Relaxed point defects in Te3Zn2Mg2Se (P-4m2)

Each is one defect in a periodic cell, named by the atoms that it adds and removes. Nearby atoms may have rearranged, and its site needn't be the most stable one. Unless it was free, the lattice is the bulk crystal's, which may come from another functional.

Sb in place of one Te atom (Mg12SbSe6Te17Zn12, charge +1, atomic moments summing to 1.2 μB), relaxed in r2SCAN:
48
Lattice="-8.713 4.3565 0 -8.713 -8.713 0 4.3565 0 12.3215" pbc="T T T"
Te -4.312 -0.014 0.009
Zn -13.085 -2.185 1.506
Zn -8.723 -2.19 1.547
Zn -4.348 -2.203 1.525
Zn -4.367 2.176 1.502
Zn -8.749 -6.559 1.6
Zn -8.739 2.19 1.592
Te -10.93 -6.533 3.049
Te -6.539 -6.542 3.032
Te -10.908 -2.184 3.02
Te -6.538 -2.18 3.016
Te -6.529 2.174 3.025
Te -2.196 -2.192 3.056
Mg -6.541 -4.347 4.746
Mg -6.538 -0.01 4.749
Mg -15.242 -4.366 4.75
Mg -10.897 -4.344 4.76
Mg -10.896 -0.018 4.765
Mg -2.187 -0.008 4.76
Se -13.073 -4.352 6.167
Se -8.713 -4.351 6.159
Se -4.369 -4.349 6.161
Se -8.708 0.005 6.162
Se -4.363 -0.007 6.164
Se 0.006 -0.007 6.155
Mg -8.71 -6.54 7.548
Mg -4.368 -6.524 7.566
Mg -8.703 -2.172 7.575
Mg -4.354 -2.178 7.59
Mg 0.002 -2.175 7.58
Mg -4.342 2.172 7.56
Te -6.539 -6.521 9.295
Te -6.534 -2.178 9.294
Te -2.169 -2.168 9.297
Te -10.898 -2.146 9.26
Te -6.505 2.164 9.289
Te -2.162 2.167 9.272
Zn -10.946 -4.336 10.719
Zn 2.16 -0.001 10.736
Zn -6.573 -4.341 10.806
Zn -2.168 -4.348 10.801
Zn -6.531 -0.01 10.809
Zn -2.154 0.007 10.793
Sb -13.042 -4.366 12.316
Te -8.777 -4.357 12.307
Te -4.376 -4.39 12.309
Te -8.711 -0.007 12.316
Te -4.338 0.019 12.313

Sb in place of one Te atom (Mg12SbSe6Te17Zn12, charge +3, atomic moments summing to 1.1 μB), relaxed in r2SCAN:
48
Lattice="-8.713 4.3565 0 -8.713 -8.713 0 4.3565 0 12.3215" pbc="T T T"
Te -13.026 -4.35 0.042
Te -3.743 -0.031 0.227
Sb -0.908 0.008 0.452
Zn -13.072 -2.132 1.526
Zn -4.295 -2.338 1.617
Zn -8.712 -2.221 1.556
Zn -4.305 2.237 1.596
Zn -8.805 -6.312 1.695
Zn -8.79 1.987 1.68
Te -6.561 -6.544 2.977
Te -10.89 -2.172 3.003
Te -6.513 -2.157 2.977
Te -6.538 2.169 2.952
Te -10.93 -6.477 3.192
Te -2.191 -2.261 3.184
Mg -15.242 -4.365 4.696
Mg -6.515 -4.342 4.713
Mg -6.514 -0.006 4.733
Mg -10.849 -4.237 4.826
Mg -10.849 -0.116 4.848
Mg -2.184 -0.02 4.82
Se -4.356 -4.366 6.143
Se -13.081 -4.336 6.114
Se 0.036 -0.018 6.122
Se -8.663 -4.312 6.162
Se -8.657 -0.014 6.165
Se -4.363 -0.012 6.167
Mg -8.688 -6.54 7.451
Mg -4.359 -6.541 7.512
Mg 0.021 -2.18 7.515
Mg -4.336 2.205 7.471
Mg -8.66 -2.156 7.591
Mg -4.35 -2.204 7.556
Te -6.538 -6.416 9.201
Te -6.487 2.094 9.209
Te -2.153 2.192 9.221
Te -6.501 -2.17 9.295
Te -2.135 -2.213 9.27
Te -10.906 -2.136 9.263
Zn 1.969 0.02 10.263
Zn -10.373 -4.317 10.468
Zn -2.614 -0.012 10.47
Zn -2.157 -4.354 10.841
Zn -6.527 -4.296 10.814
Zn -6.577 -0.035 10.801
Te -4.36 -4.358 12.289
Te -8.709 -0.006 12.304
Te -4.393 -0.013 12.317

Sb in place of one Te atom (Mg12SbSe6Te17Zn12, charge +2, atomic moments summing to 0.6 μB), relaxed in r2SCAN:
48
Lattice="-8.713 4.3565 0 -8.713 -8.713 0 4.3565 0 12.3215" pbc="T T T"
Te -13.041 0.008 0.005
Te -12.914 -4.319 0.085
Zn -4.301 -2.169 1.515
Zn -13.002 -2.113 1.546
Zn -8.563 2.05 1.492
Zn -4.337 2.145 1.475
Zn -8.698 -2.234 1.608
Zn -8.666 -6.013 1.895
Te -2.068 -2.145 2.925
Te -10.902 -6.542 3.023
Te -6.482 -2.217 3.024
Te -6.466 2.171 3.024
Te -6.467 -6.571 3.063
Te -10.872 -2.191 3.067
Mg -10.889 0.035 4.693
Mg -6.504 -0.024 4.722
Mg -2.155 -0.026 4.72
Mg -15.314 -4.385 4.804
Mg -10.964 -4.365 4.773
Mg -6.537 -4.368 4.789
Se -4.339 -4.348 6.147
Se -8.713 0.017 6.077
Se -4.322 -0.011 6.133
Se -13.12 -4.376 6.194
Se -8.773 -4.352 6.169
Se -0.07 0.088 6.228
Mg -0.117 -2.184 7.489
Mg -8.719 -2.131 7.513
Mg -4.44 -6.526 7.554
Mg -4.385 -2.177 7.562
Mg -4.475 2.136 7.553
Mg -8.802 -6.441 7.656
Te -10.914 -2.03 9.228
Te -6.685 2.023 9.173
Te -6.609 -6.572 9.308
Te -6.569 -2.23 9.262
Te -2.216 -2.112 9.274
Te -2.523 2.295 9.638
Zn 2.196 -0.157 10.644
Zn -6.492 -4.375 10.777
Zn -2.088 -4.248 10.794
Zn -6.552 -0.066 10.781
Zn -10.533 -3.931 10.881
Zn -2.139 -0.063 10.913
Sb -4.138 3.749 11.711
Te -4.309 -4.335 12.27
Te -4.373 -0.128 12.31
Te 0.099 -0.016 12.292

Sb in place of one Te atom (Mg12SbSe6Te17Zn12, atomic moments summing to 0.5 μB), relaxed in r2SCAN:
48
Lattice="-8.713 4.3565 0 -8.713 -8.713 0 4.3565 0 12.3215" pbc="T T T"
Zn -8.701 -6.551 1.511
Zn -13.086 -2.18 1.518
Zn -8.7 -2.199 1.486
Zn -4.34 -2.199 1.494
Zn -8.725 2.183 1.492
Zn -4.364 2.183 1.489
Sb -6.539 -6.549 2.915
Te -10.912 -6.541 2.997
Te -6.521 -2.262 3.018
Te -10.865 -2.183 2.994
Te -2.176 -2.183 3.018
Te -6.543 2.247 3.015
Mg -10.885 -4.361 4.699
Mg -10.882 -0.017 4.707
Mg -6.533 -0.005 4.707
Mg -2.183 0.007 4.711
Mg -6.526 -4.426 4.834
Mg -15.246 -4.299 4.838
Se -8.705 0 6.128
Se -4.362 0.003 6.131
Se -13.034 -4.358 6.169
Se -8.735 -4.358 6.168
Se -4.319 -4.36 6.173
Se -0.032 -0.002 6.172
Mg -8.737 -6.535 7.585
Mg -4.336 -6.54 7.59
Mg -8.72 -2.167 7.57
Mg -4.35 -2.167 7.571
Mg -0.011 -2.192 7.574
Mg -4.354 2.169 7.575
Te -6.541 -6.53 9.258
Te -10.881 -2.171 9.289
Te -6.536 -2.168 9.261
Te -2.181 -2.172 9.279
Te -6.54 2.183 9.271
Te -2.188 2.178 9.289
Zn -10.888 -4.349 10.801
Zn -6.536 -4.348 10.778
Zn -2.171 -4.346 10.801
Zn -6.521 0.006 10.794
Zn -2.168 0.003 10.796
Zn 2.167 0.012 10.787
Te -8.705 -4.358 12.289
Te -4.365 -4.364 12.286
Te -8.696 -0.001 12.289
Te -4.341 -0.002 12.31
Te -0.007 -0.007 12.314
Te -4.374 4.344 12.281

Sb in place of one Te atom (Mg24SbSe12Te35Zn24, charge -1), relaxed in r2SCAN:
96
Lattice="-8.713 0 12.3215 -4.3565 8.713 -12.3215 -4.3565 -8.713 -12.3215" pbc="T T T"
Mg -10.899 -0.004 -19.92
Se -8.716 -0.001 -18.488
Mg -8.711 -2.177 -17.064
Mg -8.712 2.174 -17.065
Te -10.885 -2.176 -15.355
Te -6.536 -2.18 -15.356
Te -10.886 2.175 -15.356
Te -6.537 2.177 -15.357
Zn -6.518 -4.372 -13.845
Zn -15.332 -0.003 -13.789
Zn -10.897 0 -13.821
Zn -6.533 -0.001 -13.844
Zn -6.518 4.371 -13.847
Te -8.709 -4.365 -12.322
Te -4.36 -4.365 -12.308
Te -13.068 -0.002 -12.329
Te -8.703 -0.001 -12.317
Te -4.361 -0.001 -12.323
Te -8.709 4.36 -12.325
Te -4.359 4.36 -12.311
Zn -4.357 6.619 -10.852
Zn -4.356 -6.631 -10.848
Zn -13.083 -2.164 -10.795
Zn -8.705 -2.187 -10.804
Zn -4.35 -2.188 -10.827
Zn -13.083 2.158 -10.796
Zn -8.704 2.182 -10.804
Zn -4.347 2.184 -10.827
Te -6.541 -6.526 -9.272
Te -15.246 -2.192 -9.269
Te -10.887 -2.179 -9.287
Te -6.525 -2.178 -9.288
Te -15.244 2.189 -9.267
Te -10.887 2.178 -9.288
Te -6.524 2.172 -9.29
Te -6.541 6.52 -9.274
Mg -10.895 -4.356 -7.58
Mg -6.545 -4.361 -7.583
Mg -15.245 -0.003 -7.596
Mg -10.897 -0.002 -7.584
Mg -6.54 -0.002 -7.585
Mg -10.895 4.355 -7.581
Mg -6.545 4.355 -7.584
Se -13.065 -4.361 -6.152
Se -4.364 -4.361 -6.166
Se -8.718 -4.344 -6.159
Se -13.069 -0.001 -6.156
Se -8.718 -0.001 -6.16
Se -4.363 -0.001 -6.165
Se -8.718 4.342 -6.16
Se -13.065 4.361 -6.152
Se -4.364 4.359 -6.166
Mg -8.717 -6.529 -4.741
Mg -13.073 -2.181 -4.738
Mg -8.72 -2.177 -4.732
Mg -4.359 -2.186 -4.742
Mg -13.073 2.178 -4.739
Mg -8.72 2.174 -4.732
Mg -4.357 2.184 -4.742
Mg -8.715 6.527 -4.743
Te -10.878 -6.532 -3.044
Te -10.898 -2.179 -3.033
Te -6.542 -2.176 -3.031
Te -2.193 -2.179 -3.049
Te -10.898 2.175 -3.034
Te -6.541 2.176 -3.032
Te -2.192 2.177 -3.049
Te -10.877 6.528 -3.046
Zn -10.914 -4.366 -1.519
Zn -6.541 -4.358 -1.513
Zn -10.905 -0.001 -1.523
Zn -6.542 0.001 -1.5
Zn -2.106 0 -1.464
Zn -10.912 4.365 -1.521
Zn -6.54 4.358 -1.512
Te -8.722 -4.365 0.003
Te -8.733 -0.001 0.001
Te -4.369 -0.001 -0.005
Sb -0.004 -0.004 -0.005
Te -8.722 4.363 0.003
Zn -8.712 -2.185 1.514
Zn -4.346 -2.169 1.522
Zn -8.711 2.181 1.515
Zn -4.346 2.162 1.526
Te -10.892 -2.176 3.035
Te -6.539 -2.179 3.036
Te -10.891 2.174 3.036
Te -6.539 2.178 3.038
Mg -10.885 -4.358 4.746
Mg -10.888 -0.002 4.743
Mg -6.538 -0.002 4.744
Mg -10.885 4.355 4.746
Se -8.714 0 6.167
Se -4.358 -0.001 6.162
Mg -8.712 -2.179 7.604
Mg -8.711 2.177 7.604
